Relaxed crystal structures

K3CuO2 (I4/mmm), relaxed in r2SCAN:
{"group": "I4/mmm", "cell": {"a": 5.377, "c": 8.767}, "sites": [["K", "2a", 0, 0, 0], ["K", "4d", 0, 0.5, 0.25], ["Cu", "2b", 0, 0, 0.5], ["O", "4e", 0, 0, 0.2971]]}

K2LiCuO2 (Fmmm), relaxed in r2SCAN:
{"group": "Fmmm", "cell": {"a": 13.562, "b": 12.819, "c": 5.429}, "sites": [["K", "16o", 0.3355, 0.1542, 0], ["Cu", "8g", 0.1341, 0, 0], ["Li", "8h", 0, 0.1377, 0], ["O", "16o", 0.1334, 0.1402, 0]]}

Cs2KCuO2 (P42/mnm), relaxed in r2SCAN:
{"group": "P4_2/mnm", "cell": {"a": 6.171, "c": 8.155}, "sites": [["Cu", "2a", 0, 0, 0], ["K", "2b", 0, 0, 0.5], ["Cs", "4d", 0, 0.5, 0.25], ["O", "4f", 0.2053, 0.2053, 0]]}

K3CuO2 (P42/mnm), no spin, relaxed in r2SCAN:
{"group": "P4_2/mnm", "cell": {"a": 6.061, "c": 6.842}, "sites": [["K", "2a", 0, 0, 0], ["K", "4d", 0, 0.5, 0.25], ["Cu", "2b", 0, 0, 0.5], ["O", "4f", 0.2923, 0.2923, 0]]}

CsK2CuO2 (P42/m), relaxed in r2SCAN:
{"group": "P4_2/m", "cell": {"a": 6.139, "c": 7.423}, "sites": [["Cu", "2c", 0, 0.5, 0], ["K", "2d", 0, 0.5, 0.5], ["K", "2e", 0, 0, 0.25], ["Cs", "2f", 0.5, 0.5, 0.25], ["O", "4j", 0.1865, 0.2759, 0]]}
